Relaxed structures from a DFT study of a neutral Be atom on In's site in clean InP(001)-2×4 with mixed dimers

They can include metastable forms and reference structures, such as a clean host or a free molecule. Learned potentials proposed many of the starting structures, and made any amorphous part.

A slab (BeH24In81P82, net moment 1 μB), relaxed in r2SCAN+rVV10 with the first 56 atoms held:
188
Lattice="16.6476 0 0 0 16.6476 0 0 0 27.5" pbc="T T F"
H 0.994 0 6
H 3.168 0 6
H 7.33 0 6
H 9.317 0 6
H 11.492 0 6
H 15.654 0 6
H 3.168 4.162 6
H 5.155 4.162 6
H 7.33 4.162 6
H 11.492 4.162 6
H 13.479 4.162 6
H 15.654 4.162 6
H 0.994 8.324 6
H 3.168 8.324 6
H 7.33 8.324 6
H 9.317 8.324 6
H 11.492 8.324 6
H 15.654 8.324 6
H 3.168 12.486 6
H 5.155 12.486 6
H 7.33 12.486 6
H 11.492 12.486 6
H 13.479 12.486 6
H 15.654 12.486 6
P 2.081 0 6.929
P 6.243 0 6.929
P 10.405 0 6.929
P 14.567 0 6.929
P 2.081 4.162 6.929
P 6.243 4.162 6.929
P 10.405 4.162 6.929
P 14.567 4.162 6.929
P 2.081 8.324 6.929
P 6.243 8.324 6.929
P 10.405 8.324 6.929
P 14.567 8.324 6.929
P 2.081 12.486 6.929
P 6.243 12.486 6.929
P 10.405 12.486 6.929
P 14.567 12.486 6.929
In 2.081 2.081 8.4
In 6.243 2.081 8.4
In 10.405 2.081 8.4
In 14.567 2.081 8.4
In 2.081 6.243 8.4
In 6.243 6.243 8.4
In 10.405 6.243 8.4
In 14.567 6.243 8.4
In 2.081 10.405 8.4
In 6.243 10.405 8.4
In 10.405 10.405 8.4
In 14.567 10.405 8.4
In 2.081 14.567 8.4
In 6.243 14.567 8.4
In 10.405 14.567 8.4
In 14.567 14.567 8.4
P 4.172 2.042 9.875
P 12.516 2.044 9.877
P 0.021 2.1 9.871
P 8.344 2.108 9.868
P 0.02 6.215 9.869
P 8.344 6.214 9.868
P 4.175 6.279 9.877
P 12.514 6.279 9.878
P 0.021 10.431 9.871
P 4.172 10.369 9.875
P 8.344 10.437 9.868
P 12.516 10.37 9.877
P 0.021 14.542 9.871
P 8.344 14.538 9.867
P 4.173 14.605 9.876
P 12.516 14.604 9.877
In 4.175 4.16 11.309
In 12.564 4.16 11.311
In 0.045 8.322 11.32
In 8.369 8.326 11.308
In 4.172 12.486 11.309
In 12.566 12.487 11.311
In 0.046 16.645 11.33
In 8.369 16.646 11.314
In 4.22 0 11.399
In 12.616 0.001 11.397
In 0.094 4.158 11.357
In 8.419 4.161 11.364
In 4.223 8.325 11.396
In 12.613 8.326 11.395
In 0.094 12.488 11.363
In 8.419 12.489 11.369
P 6.313 -0.001 12.824
P 10.474 0 12.779
P 2.132 4.162 12.85
P 6.279 4.154 12.752
P 10.507 4.155 12.799
P 14.655 4.162 12.807
P 2.104 8.316 12.84
P 6.316 8.333 12.822
P 10.47 8.334 12.776
P 6.275 12.49 12.753
P 10.511 12.491 12.799
P 14.654 12.488 12.814
P 14.681 8.317 12.883
P 2.133 12.487 12.856
P 2.106 16.644 12.852
P 14.68 16.645 12.894
In 6.286 6.22 14.234
In 10.493 6.248 14.235
In 2.086 2.089 14.33
In 6.302 2.101 14.257
In 10.477 2.074 14.258
In 14.693 2.115 14.33
In 2.077 6.233 14.334
In 14.703 6.209 14.333
In 2.084 10.402 14.322
In 6.302 10.438 14.254
In 10.477 10.411 14.255
In 14.696 10.428 14.322
In 6.284 14.543 14.255
In 14.688 14.535 14.343
In 2.092 14.559 14.344
In 10.496 14.571 14.256
P 8.39 6.218 15.646
P 4.212 2.111 15.724
P 8.39 2.093 15.702
P 12.568 2.11 15.724
P 4.206 6.212 15.715
P 12.575 6.213 15.714
P 4.208 10.425 15.714
P 12.572 10.424 15.714
P 8.39 10.484 15.696
P 4.21 14.537 15.748
P 8.39 14.545 15.668
P 12.571 14.539 15.748
P 0.066 2.118 15.914
P 0.066 6.224 15.935
P 0.066 10.395 15.908
P 0.066 14.549 15.926
In 8.387 8.337 17.039
In 4.195 0.014 17.144
In 12.598 0.014 17.146
In 4.161 8.318 17.121
In 12.633 8.318 17.122
In 8.387 16.623 17.117
In 4.231 4.165 17.233
In 8.394 4.178 17.161
In 12.539 4.166 17.231
In 4.248 12.461 17.241
In 8.394 12.54 17.228
In 12.522 12.462 17.24
In 0.064 0.019 17.396
In 0.064 8.317 17.445
In 0.071 12.458 17.442
In 0.07 4.166 17.499
P 6.309 8.295 18.471
P 10.475 8.295 18.461
P 10.482 16.583 18.542
P 6.302 16.582 18.551
P 6.371 4.198 18.688
P 10.408 4.198 18.696
P 6.35 12.525 18.735
P 10.429 12.525 18.741
P 2.21 0.062 18.852
P 14.574 0.06 18.861
P 2.261 4.155 18.942
P 14.517 4.156 18.932
P 2.244 8.333 18.879
P 14.541 8.33 18.888
P 2.222 12.418 18.906
P 14.557 12.417 18.896
In 3.242 14.581 19.834
In 13.538 14.576 19.834
In 3.448 6.269 19.936
In 13.331 6.266 19.938
In 6.474 2.011 20.045
In 10.315 2.006 20.046
In 3.472 2.073 20.002
In 13.31 2.075 19.997
In 6.483 10.315 20.04
In 10.303 10.309 20.039
In 3.478 10.362 20.003
In 13.306 10.363 20
In 6.432 6.326 20.179
In 10.347 6.331 20.176
In 6.054 14.607 20.304
In 10.726 14.612 20.302
Be 8.389 7.773 21.104
In 8.39 15.785 21.353
P 8.392 9.769 21.638
P 8.393 1.671 21.704

A slab (BeH24In81P82, net moment 1 μB), relaxed in r2SCAN+rVV10 with the first 56 atoms held:
188
Lattice="16.6476 0 0 0 16.6476 0 0 0 27.5" pbc="T T F"
H 0.994 0 6
H 3.168 0 6
H 7.33 0 6
H 9.317 0 6
H 11.492 0 6
H 15.654 0 6
H 3.168 4.162 6
H 5.155 4.162 6
H 7.33 4.162 6
H 11.492 4.162 6
H 13.479 4.162 6
H 15.654 4.162 6
H 0.994 8.324 6
H 3.168 8.324 6
H 7.33 8.324 6
H 9.317 8.324 6
H 11.492 8.324 6
H 15.654 8.324 6
H 3.168 12.486 6
H 5.155 12.486 6
H 7.33 12.486 6
H 11.492 12.486 6
H 13.479 12.486 6
H 15.654 12.486 6
P 2.081 0 6.929
P 6.243 0 6.929
P 10.405 0 6.929
P 14.567 0 6.929
P 2.081 4.162 6.929
P 6.243 4.162 6.929
P 10.405 4.162 6.929
P 14.567 4.162 6.929
P 2.081 8.324 6.929
P 6.243 8.324 6.929
P 10.405 8.324 6.929
P 14.567 8.324 6.929
P 2.081 12.486 6.929
P 6.243 12.486 6.929
P 10.405 12.486 6.929
P 14.567 12.486 6.929
In 2.081 2.081 8.4
In 6.243 2.081 8.4
In 10.405 2.081 8.4
In 14.567 2.081 8.4
In 2.081 6.243 8.4
In 6.243 6.243 8.4
In 10.405 6.243 8.4
In 14.567 6.243 8.4
In 2.081 10.405 8.4
In 6.243 10.405 8.4
In 10.405 10.405 8.4
In 14.567 10.405 8.4
In 2.081 14.567 8.4
In 6.243 14.567 8.4
In 10.405 14.567 8.4
In 14.567 14.567 8.4
P 4.175 2.045 9.877
P 12.512 2.047 9.879
P 0.024 2.108 9.873
P 8.343 2.112 9.871
P 0.021 6.213 9.866
P 8.344 6.212 9.867
P 4.176 6.277 9.876
P 12.511 6.278 9.877
P 0.022 10.427 9.87
P 4.174 10.367 9.875
P 8.344 10.434 9.869
P 12.513 10.37 9.877
P 0.021 14.54 9.865
P 8.344 14.538 9.866
P 4.176 14.603 9.876
P 12.511 14.605 9.876
In 8.364 -0.001 11.312
In 4.184 4.161 11.315
In 12.548 4.164 11.316
In 0.048 8.316 11.317
In 8.366 8.321 11.31
In 4.184 12.484 11.31
In 12.553 12.488 11.31
In 0.053 16.644 11.318
In 4.231 0 11.398
In 12.595 0.001 11.398
In 0.106 4.166 11.365
In 8.415 4.165 11.371
In 4.232 8.323 11.395
In 12.601 8.324 11.394
In 0.1 12.486 11.356
In 8.416 12.488 11.367
P 6.317 0 12.834
P 10.456 0.003 12.791
P 6.282 4.161 12.772
P 10.494 4.166 12.819
P 14.651 4.163 12.794
P 2.111 8.307 12.833
P 6.319 8.324 12.829
P 10.463 8.329 12.784
P 2.141 12.488 12.847
P 6.283 12.484 12.761
P 10.5 12.486 12.807
P 14.651 12.494 12.792
P 2.113 16.629 12.839
P 14.677 -0.001 12.862
P 2.148 4.173 12.863
P 14.676 8.316 12.869
In 2.094 2.075 14.307
In 6.315 2.102 14.271
In 10.453 2.08 14.273
In 14.685 2.107 14.298
In 6.282 6.223 14.266
In 14.689 6.21 14.315
In 10.471 6.258 14.268
In 2.093 10.397 14.301
In 6.318 10.428 14.263
In 10.459 10.405 14.265
In 14.691 10.435 14.292
In 6.28 14.54 14.262
In 14.696 14.544 14.311
In 2.109 14.551 14.347
In 10.47 14.567 14.264
In 2.115 6.247 14.357
P 4.21 2.086 15.712
P 12.569 2.104 15.7
P 8.372 6.243 15.704
P 12.572 6.205 15.721
P 4.212 10.413 15.697
P 12.575 10.434 15.693
P 8.39 10.45 15.733
P 8.371 14.53 15.695
P 12.578 14.568 15.706
P 8.383 2.122 15.75
P 4.229 6.242 15.788
P 4.219 14.504 15.766
P 0.061 2.086 15.866
P 0.062 6.219 15.899
P 0.063 10.42 15.861
P 0.064 14.552 15.897
In 12.607 0.021 17.134
In 8.335 8.334 17.15
In 12.609 8.332 17.098
In 4.205 16.641 17.141
In 8.379 16.623 17.128
In 4.241 4.126 17.226
In 12.521 4.136 17.223
In 8.377 4.214 17.235
In 4.213 8.378 17.198
In 12.535 12.498 17.181
In 4.254 12.412 17.264
In 8.333 12.514 17.258
In 0.064 0.009 17.378
In 0.053 4.134 17.414
In 0.1 8.336 17.358
In 0.114 12.47 17.417
P 10.494 8.245 18.492
P 10.494 16.583 18.535
P 6.298 16.533 18.573
P 6.324 4.218 18.731
P 10.433 4.207 18.728
P 6.314 8.48 18.69
P 10.449 12.588 18.667
P 2.207 0.049 18.835
P 14.579 0.058 18.846
P 2.196 8.444 18.843
P 14.585 8.359 18.815
P 6.32 12.306 18.809
P 14.568 12.455 18.843
P 2.195 4.071 18.877
P 14.55 4.094 18.88
P 2.219 12.374 18.895
In 3.13 6.275 19.736
Be 6.684 10.37 19.674
In 13.536 6.248 19.818
In 3.21 14.542 19.782
In 13.527 14.587 19.833
In 10.42 10.373 19.922
In 13.378 10.392 19.9
In 3.453 2.04 20.019
In 6.462 1.997 20.032
In 10.274 1.999 20.028
In 13.304 2.049 20.027
In 3.592 10.385 20.207
In 5.903 6.325 20.278
In 10.721 6.304 20.283
In 6.022 14.477 20.281
In 10.713 14.621 20.307
P 8.231 9.93 21.115
In 8.293 7.367 21.25
In 8.324 15.733 21.322
P 8.37 1.624 21.693

A slab (BeH24In81P82, net moment 1 μB), relaxed in r2SCAN+rVV10 with the first 56 atoms held:
188
Lattice="16.6476 0 0 0 16.6476 0 0 0 27.5" pbc="T T F"
H 0.994 0 6
H 3.168 0 6
H 7.33 0 6
H 9.317 0 6
H 11.492 0 6
H 15.654 0 6
H 3.168 4.162 6
H 5.155 4.162 6
H 7.33 4.162 6
H 11.492 4.162 6
H 13.479 4.162 6
H 15.654 4.162 6
H 0.994 8.324 6
H 3.168 8.324 6
H 7.33 8.324 6
H 9.317 8.324 6
H 11.492 8.324 6
H 15.654 8.324 6
H 3.168 12.486 6
H 5.155 12.486 6
H 7.33 12.486 6
H 11.492 12.486 6
H 13.479 12.486 6
H 15.654 12.486 6
P 2.081 0 6.929
P 6.243 0 6.929
P 10.405 0 6.929
P 14.567 0 6.929
P 2.081 4.162 6.929
P 6.243 4.162 6.929
P 10.405 4.162 6.929
P 14.567 4.162 6.929
P 2.081 8.324 6.929
P 6.243 8.324 6.929
P 10.405 8.324 6.929
P 14.567 8.324 6.929
P 2.081 12.486 6.929
P 6.243 12.486 6.929
P 10.405 12.486 6.929
P 14.567 12.486 6.929
In 2.081 2.081 8.4
In 6.243 2.081 8.4
In 10.405 2.081 8.4
In 14.567 2.081 8.4
In 2.081 6.243 8.4
In 6.243 6.243 8.4
In 10.405 6.243 8.4
In 14.567 6.243 8.4
In 2.081 10.405 8.4
In 6.243 10.405 8.4
In 10.405 10.405 8.4
In 14.567 10.405 8.4
In 2.081 14.567 8.4
In 6.243 14.567 8.4
In 10.405 14.567 8.4
In 14.567 14.567 8.4
P 4.173 2.043 9.875
P 12.515 2.044 9.876
P 0.02 2.104 9.87
P 8.345 2.109 9.868
P 0.021 6.218 9.868
P 8.344 6.215 9.867
P 4.175 6.28 9.876
P 12.513 6.28 9.878
P 0.021 10.432 9.871
P 4.173 10.371 9.875
P 8.344 10.438 9.868
P 12.515 10.372 9.877
P 0.022 14.536 9.871
P 8.344 14.536 9.868
P 4.175 14.601 9.877
P 12.513 14.601 9.88
In 4.178 4.161 11.308
In 12.562 4.16 11.31
In 0.045 8.325 11.319
In 8.37 8.326 11.307
In 4.177 12.485 11.315
In 12.556 12.484 11.319
In 0.047 16.643 11.32
In 8.369 16.645 11.311
In 4.226 0 11.396
In 12.607 0 11.397
In 0.095 4.162 11.357
In 8.421 4.163 11.364
In 4.226 8.328 11.394
In 12.61 8.328 11.393
In 0.097 12.483 11.369
In 8.418 12.488 11.372
P 6.316 0.003 12.824
P 10.466 0.003 12.785
P 2.135 4.166 12.846
P 6.283 4.156 12.753
P 10.507 4.157 12.803
P 14.653 4.168 12.805
P 2.107 8.32 12.835
P 6.318 8.337 12.82
P 10.469 8.335 12.779
P 6.279 12.485 12.764
P 10.5 12.481 12.816
P 14.65 12.486 12.812
P 2.108 16.644 12.84
P 14.679 8.317 12.879
P 2.14 12.483 12.863
P 14.68 16.637 12.878
In 6.287 6.224 14.23
In 10.502 6.25 14.238
In 2.097 2.087 14.318
In 6.31 2.103 14.26
In 10.463 2.08 14.266
In 14.7 2.106 14.304
In 2.08 6.24 14.327
In 14.698 6.215 14.335
In 2.097 10.396 14.33
In 6.311 10.431 14.268
In 10.457 10.399 14.276
In 14.688 10.427 14.317
In 6.284 14.547 14.254
In 14.683 14.535 14.337
In 2.086 14.565 14.336
In 10.488 14.573 14.259
P 8.394 6.224 15.641
P 4.217 2.115 15.718
P 8.383 2.118 15.727
P 12.578 2.09 15.695
P 4.209 6.216 15.708
P 12.576 6.221 15.731
P 4.222 10.411 15.737
P 8.378 10.447 15.746
P 12.565 10.423 15.717
P 12.567 14.535 15.744
P 4.204 14.553 15.738
P 8.384 14.552 15.677
P 0.071 2.104 15.885
P 0.069 6.228 15.922
P 0.065 10.406 15.892
P 0.061 14.552 15.918
In 4.202 0.023 17.144
In 12.6 0.012 17.139
In 4.182 8.3 17.146
In 8.369 8.291 17.1
In 12.612 8.332 17.142
In 8.378 16.635 17.126
In 12.556 4.134 17.199
In 4.249 4.167 17.228
In 8.368 4.214 17.19
In 4.234 12.479 17.224
In 8.384 12.541 17.229
In 12.519 12.461 17.239
In 0.061 0.022 17.387
In 0.086 8.33 17.418
In 0.048 12.464 17.432
In 0.114 4.149 17.456
P 10.471 8.27 18.525
P 10.485 16.575 18.538
P 6.298 0.001 18.569
P 6.312 8.143 18.6
P 10.437 4.167 18.655
P 6.355 4.352 18.733
P 6.327 12.526 18.711
P 10.424 12.538 18.74
P 2.206 0.07 18.843
P 14.573 0.057 18.854
P 14.566 4.094 18.88
P 2.258 4.178 18.916
P 2.231 8.302 18.874
P 14.569 8.385 18.87
P 2.202 12.442 18.889
P 14.545 12.412 18.898
Be 6.108 6.276 19.622
In 13.536 6.244 19.822
In 3.237 14.596 19.828
In 13.534 14.576 19.829
In 3.54 6.26 19.908
In 3.4 10.36 19.94
In 10.293 2.004 20.022
In 3.444 2.104 19.969
In 13.302 2.061 20.009
In 10.217 10.334 20.029
In 13.271 10.378 20.046
In 6.429 2.112 20.058
In 6.351 10.328 20.056
In 10.682 6.237 20.19
In 6.047 14.624 20.288
In 10.722 14.624 20.317
In 8.173 7.427 21.03
In 8.372 15.807 21.341
P 8.376 1.695 21.685
P 8.293 9.929 21.664

A slab (BeH24In81P82, net moment 1 μB), relaxed in r2SCAN+rVV10 with the first 56 atoms held:
188
Lattice="16.6476 0 0 0 16.6476 0 0 0 27.5" pbc="T T F"
H 0.994 0 6
H 3.168 0 6
H 7.33 0 6
H 9.317 0 6
H 11.492 0 6
H 15.654 0 6
H 3.168 4.162 6
H 5.155 4.162 6
H 7.33 4.162 6
H 11.492 4.162 6
H 13.479 4.162 6
H 15.654 4.162 6
H 0.994 8.324 6
H 3.168 8.324 6
H 7.33 8.324 6
H 9.317 8.324 6
H 11.492 8.324 6
H 15.654 8.324 6
H 3.168 12.486 6
H 5.155 12.486 6
H 7.33 12.486 6
H 11.492 12.486 6
H 13.479 12.486 6
H 15.654 12.486 6
P 2.081 0 6.929
P 6.243 0 6.929
P 10.405 0 6.929
P 14.567 0 6.929
P 2.081 4.162 6.929
P 6.243 4.162 6.929
P 10.405 4.162 6.929
P 14.567 4.162 6.929
P 2.081 8.324 6.929
P 6.243 8.324 6.929
P 10.405 8.324 6.929
P 14.567 8.324 6.929
P 2.081 12.486 6.929
P 6.243 12.486 6.929
P 10.405 12.486 6.929
P 14.567 12.486 6.929
In 2.081 2.081 8.4
In 6.243 2.081 8.4
In 10.405 2.081 8.4
In 14.567 2.081 8.4
In 2.081 6.243 8.4
In 6.243 6.243 8.4
In 10.405 6.243 8.4
In 14.567 6.243 8.4
In 2.081 10.405 8.4
In 6.243 10.405 8.4
In 10.405 10.405 8.4
In 14.567 10.405 8.4
In 2.081 14.567 8.4
In 6.243 14.567 8.4
In 10.405 14.567 8.4
In 14.567 14.567 8.4
P 4.173 2.042 9.874
P 12.515 2.044 9.876
P 0.02 2.104 9.87
P 8.345 2.107 9.867
P 0.021 6.217 9.868
P 8.344 6.215 9.867
P 4.175 6.28 9.876
P 12.513 6.28 9.878
P 0.021 10.431 9.871
P 4.173 10.371 9.874
P 8.344 10.441 9.868
P 12.515 10.373 9.876
P 0.021 14.534 9.871
P 8.343 14.536 9.869
P 4.174 14.601 9.878
P 12.515 14.603 9.88
In 4.177 4.16 11.308
In 12.561 4.16 11.31
In 0.048 8.323 11.319
In 8.372 8.329 11.305
In 4.174 12.484 11.316
In 12.564 12.486 11.317
In 0.043 16.642 11.319
In 8.364 16.644 11.314
In 4.22 -0.001 11.396
In 12.611 0.002 11.398
In 0.096 4.162 11.358
In 8.422 4.16 11.362
In 4.226 8.328 11.393
In 12.611 8.329 11.392
In 0.1 12.482 11.37
In 8.414 12.489 11.375
P 6.284 4.149 12.748
P 6.309 0 12.827
P 10.467 0.004 12.779
P 2.136 4.167 12.849
P 10.507 4.158 12.803
P 14.652 4.165 12.804
P 2.109 8.319 12.836
P 6.321 8.342 12.817
P 10.47 8.336 12.778
P 6.274 12.485 12.768
P 10.506 12.489 12.806
P 14.655 12.484 12.817
P 2.101 16.641 12.839
P 14.68 8.32 12.876
P 2.139 12.478 12.868
P 14.681 16.641 12.884
In 6.298 6.223 14.214
In 10.501 6.252 14.239
In 2.082 2.084 14.315
In 6.296 2.101 14.263
In 10.462 2.077 14.261
In 14.699 2.111 14.315
In 2.089 6.241 14.333
In 14.695 6.215 14.325
In 2.1 10.39 14.337
In 6.302 10.432 14.272
In 10.469 10.408 14.263
In 14.701 10.423 14.324
In 6.27 14.546 14.262
In 14.687 14.536 14.34
In 2.083 14.563 14.338
In 10.489 14.576 14.255
P 8.392 6.229 15.643
P 4.197 2.112 15.716
P 8.379 2.108 15.716
P 12.572 2.093 15.7
P 4.231 6.21 15.699
P 12.577 6.223 15.729
P 12.573 10.425 15.713
P 8.388 10.47 15.722
P 12.567 14.539 15.74
P 8.382 14.556 15.668
P 4.218 10.392 15.752
P 4.192 14.548 15.751
P 0.067 2.114 15.901
P 0.063 6.229 15.909
P 0.073 10.393 15.91
P 0.062 14.55 15.925
In 12.597 0.011 17.14
In 8.393 8.319 17.071
In 12.634 8.335 17.137
In 8.375 16.631 17.124
In 4.177 0.029 17.151
In 12.552 4.14 17.201
In 4.251 4.169 17.222
In 8.364 4.206 17.173
In 4.232 8.27 17.163
In 4.218 12.464 17.232
In 12.525 12.465 17.232
In 8.387 12.55 17.223
In 0.071 0.022 17.394
In 0.108 8.309 17.431
In 0.066 12.46 17.44
In 0.113 4.17 17.464
P 10.483 8.292 18.503
P 10.48 16.574 18.536
P 10.421 4.154 18.649
P 6.365 8.273 18.584
P 6.284 16.598 18.558
P 6.349 4.241 18.701
P 10.429 12.537 18.728
P 6.322 12.586 18.701
P 2.201 0.112 18.864
P 14.572 0.055 18.852
P 14.554 4.113 18.889
P 2.265 4.302 18.917
P 2.264 8.173 18.881
P 14.576 8.37 18.88
P 2.207 12.39 18.911
P 14.55 12.418 18.893
Be 2.884 6.243 19.445
In 13.488 6.252 19.843
In 3.209 14.593 19.821
In 13.531 14.576 19.834
In 6.49 2.048 20.009
In 10.314 1.994 20.037
In 13.309 2.064 19.992
In 3.461 2.183 20.019
In 3.439 10.276 19.99
In 10.255 10.34 20.036
In 6.428 10.411 20.016
In 13.288 10.38 20.026
In 5.457 6.275 20.14
In 10.608 6.253 20.132
In 6.019 14.634 20.312
In 10.717 14.616 20.306
In 8.13 7.474 21.081
In 8.372 15.786 21.347
P 8.389 1.675 21.688
P 8.318 9.978 21.669

A slab (BeH24In81P82, net moment 1 μB), relaxed in r2SCAN+rVV10 with the first 56 atoms held:
188
Lattice="16.6476 0 0 0 16.6476 0 0 0 27.5" pbc="T T F"
H 0.994 0 6
H 3.168 0 6
H 7.33 0 6
H 9.317 0 6
H 11.492 0 6
H 15.654 0 6
H 3.168 4.162 6
H 5.155 4.162 6
H 7.33 4.162 6
H 11.492 4.162 6
H 13.479 4.162 6
H 15.654 4.162 6
H 0.994 8.324 6
H 3.168 8.324 6
H 7.33 8.324 6
H 9.317 8.324 6
H 11.492 8.324 6
H 15.654 8.324 6
H 3.168 12.486 6
H 5.155 12.486 6
H 7.33 12.486 6
H 11.492 12.486 6
H 13.479 12.486 6
H 15.654 12.486 6
P 2.081 0 6.929
P 6.243 0 6.929
P 10.405 0 6.929
P 14.567 0 6.929
P 2.081 4.162 6.929
P 6.243 4.162 6.929
P 10.405 4.162 6.929
P 14.567 4.162 6.929
P 2.081 8.324 6.929
P 6.243 8.324 6.929
P 10.405 8.324 6.929
P 14.567 8.324 6.929
P 2.081 12.486 6.929
P 6.243 12.486 6.929
P 10.405 12.486 6.929
P 14.567 12.486 6.929
In 2.081 2.081 8.4
In 6.243 2.081 8.4
In 10.405 2.081 8.4
In 14.567 2.081 8.4
In 2.081 6.243 8.4
In 6.243 6.243 8.4
In 10.405 6.243 8.4
In 14.567 6.243 8.4
In 2.081 10.405 8.4
In 6.243 10.405 8.4
In 10.405 10.405 8.4
In 14.567 10.405 8.4
In 2.081 14.567 8.4
In 6.243 14.567 8.4
In 10.405 14.567 8.4
In 14.567 14.567 8.4
P 0.021 2.108 9.869
P 4.177 2.055 9.882
P 8.344 2.115 9.869
P 12.513 2.056 9.882
P 0.02 6.217 9.865
P 8.344 6.214 9.865
P 4.176 6.28 9.876
P 12.513 6.281 9.877
P 0.021 10.427 9.869
P 4.174 10.368 9.875
P 8.344 10.435 9.866
P 12.515 10.369 9.876
P 0.02 14.535 9.866
P 8.344 14.531 9.867
P 4.178 14.592 9.881
P 12.511 14.593 9.882
In 4.2 4.174 11.326
In 12.54 4.175 11.326
In 0.045 8.32 11.317
In 8.369 8.324 11.311
In 4.198 12.474 11.325
In 12.541 12.474 11.326
In 0.045 16.643 11.308
In 8.368 16.645 11.299
In 4.229 0 11.385
In 12.607 0 11.384
In 0.095 4.166 11.357
In 8.419 4.168 11.371
In 4.237 8.325 11.394
In 12.597 8.326 11.395
In 0.095 12.481 11.359
In 8.419 12.483 11.372
P 6.318 0 12.815
P 10.468 0.001 12.768
P 2.14 4.17 12.844
P 6.3 4.193 12.789
P 10.488 4.193 12.834
P 14.648 4.171 12.8
P 2.11 8.314 12.828
P 6.319 8.332 12.823
P 10.465 8.332 12.779
P 2.14 12.486 12.846
P 6.297 12.453 12.786
P 10.49 12.454 12.831
P 14.647 12.487 12.802
P 2.105 16.637 12.822
P 14.675 8.316 12.871
P 14.681 16.639 12.866
In 6.32 2.106 14.24
In 10.46 2.079 14.239
In 6.294 14.539 14.236
In 10.486 14.567 14.235
In 2.088 2.079 14.291
In 14.692 2.106 14.291
In 2.103 6.242 14.328
In 14.678 6.218 14.326
In 6.363 6.259 14.299
In 10.418 6.286 14.299
In 2.106 10.399 14.304
In 6.385 10.399 14.314
In 10.395 10.373 14.314
In 14.674 10.426 14.304
In 14.692 14.537 14.321
In 2.088 14.562 14.322
P 4.209 2.088 15.683
P 8.39 2.128 15.709
P 12.571 2.088 15.683
P 4.225 6.217 15.723
P 12.556 6.218 15.722
P 4.228 10.422 15.699
P 12.553 10.422 15.698
P 4.207 14.546 15.716
P 8.39 14.523 15.66
P 12.574 14.547 15.715
P 8.39 6.48 15.81
P 0.066 2.095 15.869
P 0.067 6.223 15.899
P 8.39 10.218 15.865
P 0.067 10.422 15.857
P 0.066 14.549 15.91
Be 8.389 8.326 17.041
In 4.192 0.008 17.121
In 12.602 0.009 17.122
In 8.395 4.29 17.09
In 4.293 8.331 17.127
In 12.501 8.332 17.128
In 8.394 12.444 17.142
In 8.388 16.622 17.096
In 4.232 4.131 17.183
In 12.537 4.132 17.181
In 4.241 12.472 17.199
In 12.529 12.473 17.197
In 0.064 8.342 17.349
In 0.064 0.017 17.376
In 0.071 4.145 17.418
In 0.071 12.458 17.422
P 6.574 8.318 18.306
P 10.214 8.319 18.298
P 6.299 16.578 18.533
P 10.486 16.58 18.523
P 6.374 4.148 18.626
P 10.406 4.148 18.634
P 6.352 12.562 18.662
P 10.427 12.562 18.669
P 2.21 0.058 18.835
P 14.575 0.056 18.844
P 2.234 8.401 18.791
P 14.551 8.399 18.802
P 2.226 4.091 18.884
P 14.552 4.091 18.874
P 2.225 12.42 18.882
P 14.554 12.419 18.873
In 3.236 6.274 19.738
In 13.543 6.27 19.741
In 3.245 14.577 19.815
In 13.536 14.572 19.815
In 6.084 6.336 19.925
In 10.695 6.34 19.925
In 6.515 10.337 19.902
In 10.269 10.333 19.901
In 3.485 2.047 20.001
In 6.493 1.999 20.023
In 10.297 1.994 20.024
In 13.299 2.05 19.997
In 3.511 10.38 19.958
In 13.272 10.382 19.957
In 6.059 14.598 20.277
In 10.723 14.605 20.273
In 8.39 7.603 21.142
In 8.39 15.766 21.337
P 8.392 10.09 21.634
P 8.393 1.656 21.697
